Relaxed structures: R-3m PtCoO2(0001) on P63/mmc Zr2InN(0001)

4 cells of PtCoO2(0001) on 3 of Zr2InN(0001), with [11-20] along [1-100]; the film is strained by +1.1% and +1.1% in the plane and −0.2% along its normal. The learned potential PET-MAD placed the film on the substrate, for up to three pairs of terminations. DFT then relaxed up to 6 Å on each side of the interface, with the rest of the substrate held and the rest of the film rigid, and the same atoms of each slab alone.

The interface (8 Co, 6 In, 6 N, 16 O, 8 Pt and 12 Zr atoms), relaxed in r2SCAN+rVV10:
56
Lattice="0 5.6905 0 -4.9281 -2.8452 0 0 0 38.4" pbc="T T F"
In -3.29 1.886 6.94
In -0.005 1.886 6.94
In -1.647 4.731 6.94
Zr -3.288 -1.897 9.434
Zr -1.645 0.948 9.434
Zr -0.003 3.793 9.434
N -3.286 0 10.656
N 0 0 10.656
N -1.643 2.845 10.656
Zr -1.643 -0.948 11.927
Zr -3.285 1.897 11.927
Zr 0 1.897 11.927
In -3.285 -1.897 14.395
In -1.643 0.948 14.395
In 0 3.794 14.395
Zr -1.653 -0.947 16.858
Zr -3.311 1.917 16.861
Zr -0.034 1.902 16.861
N -3.312 0.01 18.013
N -0.023 0.013 18.155
N -1.668 2.85 18.157
Zr -3.309 -1.832 19.392
Zr -4.916 0.94 19.392
Zr -1.717 0.926 19.392
Pt -3.381 0.037 21.559
Pt -0.713 1.546 21.617
Pt -3.36 2.661 21.613
Pt -1.092 4.402 21.59
O -3.4 0.041 23.782
O -0.933 1.46 23.797
O -3.398 2.886 23.797
O -0.936 4.311 23.789
Co -2.579 -1.381 24.737
Co -0.114 0.041 24.74
Co -2.577 1.462 24.739
Co -0.114 2.888 24.737
O -4.222 -1.379 25.695
O -1.758 0.039 25.695
O -4.219 1.464 25.695
O -1.756 2.887 25.696
Pt -4.221 -1.382 27.693
Pt -1.756 0.04 27.693
Pt -4.221 1.463 27.693
Pt -1.756 2.886 27.693
O -4.22 -1.384 29.665
O -1.756 0.039 29.665
O -4.22 1.461 29.665
O -1.756 2.884 29.665
Co -3.398 0.038 30.65
Co -0.934 1.461 30.65
Co -3.398 2.884 30.65
Co -0.934 4.306 30.65
O -2.577 -1.384 31.508
O -0.113 0.039 31.508
O -2.577 1.462 31.508
O -0.113 2.884 31.508

The strained slab of R-3m PtCoO2(0001) alone (8 Co, 16 O and 8 Pt atoms), relaxed in r2SCAN+rVV10:
32
Lattice="0 5.6905 0 -4.9281 -2.8452 0 0 0 23.04" pbc="T T F"
Pt -3.465 0.062 6.652
Pt -1.001 1.484 6.652
Pt -3.465 2.907 6.652
Pt -1.001 4.329 6.652
O -3.464 0.063 8.686
O -0.999 1.487 8.686
O -3.464 2.909 8.686
O -1 4.331 8.685
Co -2.642 -1.359 9.637
Co -0.179 0.063 9.637
Co -2.643 1.486 9.637
Co -0.178 2.909 9.638
O -4.285 -1.36 10.597
O -1.821 0.064 10.597
O -4.285 1.487 10.597
O -1.821 2.909 10.597
Pt -4.285 -1.358 12.599
Pt -1.821 0.065 12.599
Pt -4.285 1.487 12.599
Pt -1.821 2.91 12.599
O -4.284 -1.36 14.57
O -1.82 0.063 14.57
O -4.284 1.485 14.57
O -1.82 2.908 14.57
Co -3.463 0.062 15.555
Co -0.999 1.485 15.555
Co -3.463 2.908 15.555
Co -0.999 4.33 15.555
O -2.641 -1.36 16.413
O -0.177 0.063 16.413
O -2.641 1.486 16.413
O -0.177 2.908 16.413

The interface (8 Co, 6 In, 6 N, 16 O, 8 Pt and 12 Zr atoms), relaxed in r2SCAN+rVV10:
56
Lattice="0 5.6905 0 -4.9281 -2.8452 0 0 0 38.4" pbc="T T F"
In -3.29 1.886 7.136
In -0.005 1.886 7.136
In -1.647 4.731 7.136
Zr -3.288 -1.897 9.631
Zr -1.645 0.948 9.631
Zr -0.003 3.793 9.631
N -3.286 0 10.853
N 0 0 10.853
N -1.643 2.845 10.853
Zr -1.643 -0.948 12.123
Zr -3.285 1.897 12.123
Zr 0 1.897 12.123
In -3.285 -1.897 14.592
In -1.643 0.948 14.592
In 0 3.794 14.592
Zr -4.899 -0.939 17.057
Zr -3.308 1.912 17.056
Zr -1.643 4.704 17.056
N -3.274 0.002 18.318
N -0.009 -0.004 18.319
N -1.639 2.832 18.322
Zr -1.64 0.946 19.406
Zr -4.924 0.94 19.61
Zr -3.284 3.786 19.619
O -4.118 -0.466 21.212
O -4.107 2.354 21.21
O -1.625 3.803 21.211
O -1.641 0.95 21.43
Co -0.819 -0.472 22.379
Co -3.282 0.947 22.38
Co -0.822 2.371 22.38
Co -3.283 3.794 22.401
O -4.914 -1.898 23.324
O -2.469 -0.482 23.324
O -4.926 0.949 23.294
O -2.466 2.383 23.324
Pt -4.922 -1.897 25.321
Pt -2.465 -0.477 25.32
Pt -4.926 0.948 25.312
Pt -2.463 2.376 25.321
O -4.926 -1.897 27.31
O -2.462 -0.474 27.31
O -4.926 0.948 27.31
O -2.462 2.371 27.31
Co -4.105 -0.475 28.26
Co -1.641 0.948 28.26
Co -4.105 2.37 28.26
Co -1.641 3.793 28.26
O -3.284 0.948 29.186
O -0.821 2.37 29.186
O -3.284 3.793 29.186
O -0.821 5.215 29.186
Pt -3.283 -1.88 31.274
Pt -0.819 -0.457 31.274
Pt -3.283 0.966 31.274
Pt -0.819 2.388 31.274

The strained slab of R-3m PtCoO2(0001) alone (8 Co, 16 O and 8 Pt atoms), relaxed in r2SCAN+rVV10:
32
Lattice="0 5.6905 0 -4.9281 -2.8452 0 0 0 23.04" pbc="T T F"
O -4.104 -0.475 6.608
O -1.64 0.948 6.608
O -4.104 2.371 6.608
O -1.64 3.793 6.608
Co -3.283 0.948 7.479
Co -0.819 2.37 7.48
Co -3.283 3.793 7.48
Co -0.819 5.215 7.479
O -4.926 -1.897 8.469
O -2.462 -0.475 8.469
O -4.926 0.948 8.468
O -2.462 2.371 8.469
Pt -4.926 -1.897 10.447
Pt -2.462 -0.474 10.447
Pt -4.926 0.949 10.447
Pt -2.462 2.371 10.447
O -4.926 -1.896 12.449
O -2.462 -0.474 12.449
O -4.926 0.949 12.449
O -2.462 2.372 12.449
Co -4.105 -0.474 13.399
Co -1.641 0.949 13.399
Co -4.105 2.371 13.399
Co -1.641 3.794 13.399
O -3.284 -1.897 14.325
O -0.821 -0.474 14.325
O -3.284 0.948 14.325
O -0.821 2.371 14.325
Pt -3.283 -1.879 16.414
Pt -0.819 -0.456 16.414
Pt -3.283 0.966 16.414
Pt -0.819 2.389 16.414
